Relaxed structures: Ni(001) on SrMoO4(112) (scheelite structure)

The metal film is strained to fit the substrate, and the learned potential PET-MAD placed it. DFT then relaxed the substrate's upper half and the film's two nearest planes, with the rest of the film rigid.

The interface (6 Mo, 36 Ni, 24 O and 6 Sr atoms), relaxed in r2SCAN+rVV10:
72
Lattice="0 7.0613 0 -7.6151 0 0 0 0 27.1898" pbc="T T F"
O -1.672 6.29 5.5
O -1.371 2.441 6.338
O -7.15 4.608 6.569
O -6.095 1.98 6.823
Sr -3.707 2.868 7.239
Mo -7.544 3.004 7.159
Mo -1.956 6.493 7.163
O -3.451 0.44 7.301
Sr -5.834 6.58 7.258
O -2.409 4.9 7.852
O -0.489 0.089 7.988
O -5.301 4.401 8.649
O -0.297 3.024 8.914
O -5.249 0.282 9.538
O -3.442 2.499 9.692
O -2.374 6.943 10.152
Mo -3.808 0.902 10.372
Sr 0 0.902 10.372
Mo -5.711 4.433 10.372
Sr -1.904 4.433 10.372
O -7.148 5.457 10.681
O -6.043 2.83 11.041
O -4.266 5.037 11.205
O -1.622 2.309 11.883
O -4.155 0.939 12.114
O -7.109 0.45 12.72
O -1.473 5.217 12.726
O -6.096 4.816 13.312
Mo -7.532 5.885 13.325
Mo -1.933 2.253 13.637
Sr -5.724 2.373 13.6
Sr -3.751 5.783 13.602
O -3.334 3.296 14.144
O -2.37 0.659 14.327
O -0.445 2.839 14.446
O -0.15 6.268 15.036
Ni -3.225 3.07 16.174
Ni -2.811 0.621 16.294
Ni -0.343 2.859 16.366
Ni -0.193 0.52 16.485
Ni -5.313 0.564 16.552
Ni -5.517 2.896 16.625
Ni -5.333 5.243 16.58
Ni -0.359 5.183 16.554
Ni -2.875 5.322 16.625
Ni -1.599 1.73 18.142
Ni -6.707 1.706 18.22
Ni -4.05 1.753 18.167
Ni -1.627 4.049 18.175
Ni -6.727 4.071 18.233
Ni -4.122 4.082 18.234
Ni -6.63 6.421 18.225
Ni -4.09 6.479 18.223
Ni -1.575 6.458 18.211
Ni -5.397 0.553 19.964
Ni -2.859 0.553 19.964
Ni -0.321 0.553 19.964
Ni -5.397 2.907 19.964
Ni -2.859 2.907 19.964
Ni -0.321 2.907 19.964
Ni -5.397 5.261 19.964
Ni -2.859 5.261 19.964
Ni -0.321 5.261 19.964
Ni -6.667 1.73 21.697
Ni -4.128 1.73 21.697
Ni -1.59 1.73 21.697
Ni -6.667 4.084 21.697
Ni -4.128 4.084 21.697
Ni -1.59 4.084 21.697
Ni -6.667 6.438 21.697
Ni -4.128 6.438 21.697
Ni -1.59 6.438 21.697

The substrate's slab alone (6 Mo, 24 O and 6 Sr atoms), relaxed in r2SCAN+rVV10:
36
Lattice="0 7.0613 0 -7.6151 0 0 0 0 27.1898" pbc="T T F"
O -1.672 6.29 5.5
O -1.371 2.441 6.338
O -7.15 4.608 6.569
O -6.095 1.98 6.823
Sr -3.707 2.868 7.239
Mo -7.544 3.004 7.159
Mo -1.956 6.493 7.163
O -3.451 0.44 7.301
Sr -5.834 6.58 7.258
O -2.409 4.9 7.852
O -0.489 0.089 7.988
O -5.301 4.401 8.649
O -0.297 3.024 8.914
O -5.249 0.282 9.538
O -3.442 2.499 9.692
O -2.374 6.943 10.152
Mo -3.808 0.902 10.372
Sr 0 0.902 10.372
Mo -5.711 4.433 10.372
Sr -1.904 4.433 10.372
O -7.131 5.461 10.598
O -6.075 2.84 11.068
O -4.268 5.052 11.204
O -1.607 2.312 11.831
O -4.216 0.934 12.095
O -1.408 5.247 12.756
O -7.106 0.436 12.896
Sr -5.809 2.469 13.512
O -6.063 4.898 13.454
Sr -3.68 5.816 13.484
Mo -1.973 2.331 13.586
Mo -7.559 5.904 13.586
O -3.421 3.356 13.923
O -2.367 0.728 14.176
O -0.532 2.893 14.406
O -0.235 6.108 15.246

The strained film alone (36 Ni atoms), relaxed in r2SCAN+rVV10:
36
Lattice="0 7.0613 0 -7.6151 0 0 0 0 27.1898" pbc="T T F"
Ni -6.366 2.232 17.126
Ni -3.827 2.232 17.126
Ni -1.289 2.232 17.126
Ni -6.366 4.585 17.126
Ni -3.827 4.585 17.126
Ni -1.289 4.585 17.126
Ni -6.366 6.939 17.126
Ni -3.827 6.939 17.126
Ni -1.289 6.939 17.126
Ni -5.097 1.054 18.801
Ni -2.558 1.054 18.801
Ni -0.02 1.054 18.801
Ni -5.097 3.408 18.801
Ni -2.558 3.408 18.801
Ni -0.02 3.408 18.801
Ni -5.097 5.762 18.801
Ni -2.558 5.762 18.801
Ni -0.02 5.762 18.801
Ni -6.367 2.23 20.566
Ni -3.828 2.23 20.566
Ni -1.29 2.23 20.566
Ni -6.367 4.584 20.566
Ni -3.828 4.584 20.566
Ni -1.29 4.584 20.566
Ni -6.367 6.938 20.566
Ni -3.828 6.938 20.566
Ni -1.29 6.938 20.566
Ni -5.098 1.053 22.299
Ni -2.559 1.053 22.299
Ni -0.021 1.053 22.299
Ni -5.098 3.407 22.299
Ni -2.559 3.407 22.299
Ni -0.021 3.407 22.299
Ni -5.098 5.761 22.299
Ni -2.559 5.761 22.299
Ni -0.021 5.761 22.299
